Relaxed surfaces of YSm2Au3Sb4 (I-42d)

Miller indices refer to the conventional cell with roughly a = 9.9 Å, c = 10.0 Å. A slab's termination, or an adsorbate's site, needn't be the most stable one. Unless it was free, the lattice is the bulk crystal's, which may come from another functional.

A (110) slab (12 Au, 16 Sb, 8 Sm and 4 Y atoms), relaxed in r2SCAN:
40
Lattice="8.6335 0 0 -2.8379 8.1538 0 0 0 29.5458" pbc="T T F"
Sb 4.429 5.914 7.67
Au -1.705 5.549 8.638
Sb 0.185 3.362 8.854
Au 3.108 3.833 8.977
Sm 1.447 6.347 8.98
Y -0.015 0.056 9.605
Sb 3.148 1.244 9.766
Au 5.679 0.527 10.5
Sm 5.712 3.595 10.46
Sb -0.684 6.125 11.258
Sb 3.657 6.069 11.272
Sm 1.51 3.629 11.942
Au 1.58 0.58 12.092
Sb 7.527 1.376 12.403
Au -1.361 4.075 13.069
Y 1.493 8.076 13.089
Sb 4.581 3.385 13.533
Sm 5.808 6.666 13.831
Au 2.943 5.61 13.934
Sb 1.702 1.438 14.762
Sb 0.283 5.515 14.784
Au 4.361 1.533 15.612
Sm 7.226 2.59 15.715
Sb 3.162 7.461 16.013
Y 2.912 3.999 16.457
Au -2.78 8.152 16.477
Sb 6.108 5.453 17.143
Au 0.161 4.657 17.453
Sm 0.091 7.706 17.604
Sb 0.735 2.048 18.288
Sb 5.076 1.992 18.274
Au 4.26 4.604 19.045
Sm 4.293 7.672 19.085
Sb 1.729 5.321 19.78
Y -1.434 4.133 19.941
Sm 2.866 2.271 20.566
Au 1.689 7.91 20.569
Sb -1.234 7.439 20.692
Au -0.286 1.473 20.908
Sb 5.848 1.837 21.876

A (110) slab with CO added as an adsorbate (12 Au, 1 C, 1 O, 16 Sb, 8 Sm and 4 Y atoms), relaxed in r2SCAN with the first 31 atoms held:
42
Lattice="8.6335 0 0 -2.8379 8.1538 0 0 0 29.5458" pbc="T T F"
Sb 4.429 5.914 6.42
Au -1.705 5.549 7.388
Sb 0.185 3.362 7.604
Au 3.108 3.833 7.727
Sm 1.447 6.347 7.73
Y -0.015 0.056 8.355
Sb 3.148 1.244 8.516
Sm 5.712 3.595 9.21
Au 5.679 0.527 9.25
Sb -0.684 6.125 10.008
Sb 3.657 6.069 10.022
Sm 1.51 3.629 10.692
Au 1.58 0.58 10.842
Sb 7.527 1.376 11.153
Au -1.361 4.075 11.819
Y 1.493 8.076 11.839
Sb 4.581 3.385 12.283
Sm 5.808 6.666 12.581
Au 2.943 5.61 12.684
Sb 1.702 1.438 13.512
Sb 0.283 5.515 13.534
Au 4.361 1.533 14.362
Sm 7.226 2.59 14.465
Sb 3.162 7.461 14.763
Y 2.912 3.999 15.207
Au -2.78 8.152 15.227
Sb 6.108 5.453 15.893
Au 0.161 4.657 16.203
Sm 0.091 7.706 16.354
Sb 0.735 2.048 17.038
Sb 5.076 1.992 17.024
Au 4.217 4.614 17.709
Sm 4.305 7.684 17.827
Sb 1.677 5.3 18.484
Y 7.141 4.145 18.84
Au 1.638 7.891 19.186
Sm 2.96 2.342 19.399
Sb -1.176 7.45 19.461
Au -0.182 1.47 19.607
C 4.773 3.771 20.266
O 5.506 4.728 20.452
Sb 5.96 1.504 20.65

A (110) slab with CO added as an adsorbate (12 Au, 1 C, 1 O, 16 Sb, 8 Sm and 4 Y atoms), relaxed in r2SCAN with the first 31 atoms held:
42
Lattice="8.6335 0 0 -2.8379 8.1538 0 0 0 29.5458" pbc="T T F"
Sb 4.429 5.914 6.42
Au -1.705 5.549 7.388
Sb 0.185 3.362 7.604
Au 3.108 3.833 7.727
Sm 1.447 6.347 7.73
Y -0.015 0.056 8.355
Sb 3.148 1.244 8.516
Sm 5.712 3.595 9.21
Au 5.679 0.527 9.25
Sb -0.684 6.125 10.008
Sb 3.657 6.069 10.022
Sm 1.51 3.629 10.692
Au 1.58 0.58 10.842
Sb 7.527 1.376 11.153
Au -1.361 4.075 11.819
Y 1.493 8.076 11.839
Sb 4.581 3.385 12.283
Sm 5.808 6.666 12.581
Au 2.943 5.61 12.684
Sb 1.702 1.438 13.512
Sb 0.283 5.515 13.534
Au 4.361 1.533 14.362
Sm 7.226 2.59 14.465
Sb 3.162 7.461 14.763
Y 2.912 3.999 15.207
Au -2.78 8.152 15.227
Sb 6.108 5.453 15.893
Au 0.161 4.657 16.203
Sm 0.091 7.706 16.354
Sb 0.735 2.048 17.038
Sb 5.076 1.992 17.024
Au 4.306 4.566 17.805
Sm 4.262 7.671 17.816
Sb 1.78 5.403 18.384
Y -1.268 4.146 18.828
Au 1.571 7.99 19.233
Sm 2.809 2.36 19.431
Sb -1.239 7.431 19.46
Au -0.271 1.357 19.676
C 0.426 3.728 20.544
Sb 5.837 1.752 20.62
O 1.284 3.437 21.298

A (110) slab with CO added as an adsorbate (12 Au, 1 C, 1 O, 16 Sb, 8 Sm and 4 Y atoms), relaxed in r2SCAN with the first 31 atoms held:
42
Lattice="8.6335 0 0 -2.8379 8.1538 0 0 0 29.5458" pbc="T T F"
Sb 4.429 5.914 6.42
Au -1.705 5.549 7.388
Sb 0.185 3.362 7.604
Au 3.108 3.833 7.727
Sm 1.447 6.347 7.73
Y -0.015 0.056 8.355
Sb 3.148 1.244 8.516
Sm 5.712 3.595 9.21
Au 5.679 0.527 9.25
Sb -0.684 6.125 10.008
Sb 3.657 6.069 10.022
Sm 1.51 3.629 10.692
Au 1.58 0.58 10.842
Sb 7.527 1.376 11.153
Au -1.361 4.075 11.819
Y 1.493 8.076 11.839
Sb 4.581 3.385 12.283
Sm 5.808 6.666 12.581
Au 2.943 5.61 12.684
Sb 1.702 1.438 13.512
Sb 0.283 5.515 13.534
Au 4.361 1.533 14.362
Sm 7.226 2.59 14.465
Sb 3.162 7.461 14.763
Y 2.912 3.999 15.207
Au -2.78 8.152 15.227
Sb 6.108 5.453 15.893
Au 0.161 4.657 16.203
Sm 0.091 7.706 16.354
Sb 0.735 2.048 17.038
Sb 5.076 1.992 17.024
Au 4.245 4.61 17.785
Sm 4.265 7.674 17.828
Sb 1.717 5.312 18.546
Y 7.184 4.063 18.671
Sm 2.861 2.273 19.35
Sb -1.224 7.406 19.426
Au 1.67 7.899 19.353
Au -0.271 1.42 19.646
Sb 5.879 1.78 20.652
C 2.602 1.622 21.869
O 2.491 1.287 22.942

A (110) slab with CO added as an adsorbate (12 Au, 1 C, 1 O, 16 Sb, 8 Sm and 4 Y atoms), relaxed in r2SCAN with the first 31 atoms held:
42
Lattice="8.6335 0 0 -2.8379 8.1538 0 0 0 29.5458" pbc="T T F"
Sb 4.429 5.914 6.42
Au -1.705 5.549 7.388
Sb 0.185 3.362 7.604
Au 3.108 3.833 7.727
Sm 1.447 6.347 7.73
Y -0.015 0.056 8.355
Sb 3.148 1.244 8.516
Sm 5.712 3.595 9.21
Au 5.679 0.527 9.25
Sb -0.684 6.125 10.008
Sb 3.657 6.069 10.022
Sm 1.51 3.629 10.692
Au 1.58 0.58 10.842
Sb 7.527 1.376 11.153
Au -1.361 4.075 11.819
Y 1.493 8.076 11.839
Sb 4.581 3.385 12.283
Sm 5.808 6.666 12.581
Au 2.943 5.61 12.684
Sb 1.702 1.438 13.512
Sb 0.283 5.515 13.534
Au 4.361 1.533 14.362
Sm 7.226 2.59 14.465
Sb 3.162 7.461 14.763
Y 2.912 3.999 15.207
Au -2.78 8.152 15.227
Sb 6.108 5.453 15.893
Au 0.161 4.657 16.203
Sm 0.091 7.706 16.354
Sb 0.735 2.048 17.038
Sb 5.076 1.992 17.024
Au 4.26 4.624 17.778
Sm 4.268 7.699 17.837
Sb 1.726 5.311 18.509
Y 7.205 4.097 18.735
Sm 2.89 2.276 19.314
Au 1.659 7.875 19.341
Sb -1.245 7.474 19.404
Au -0.291 1.452 19.68
Sb 5.829 1.741 20.671
C -0.802 4.565 21.085
O -0.51 4.725 22.169
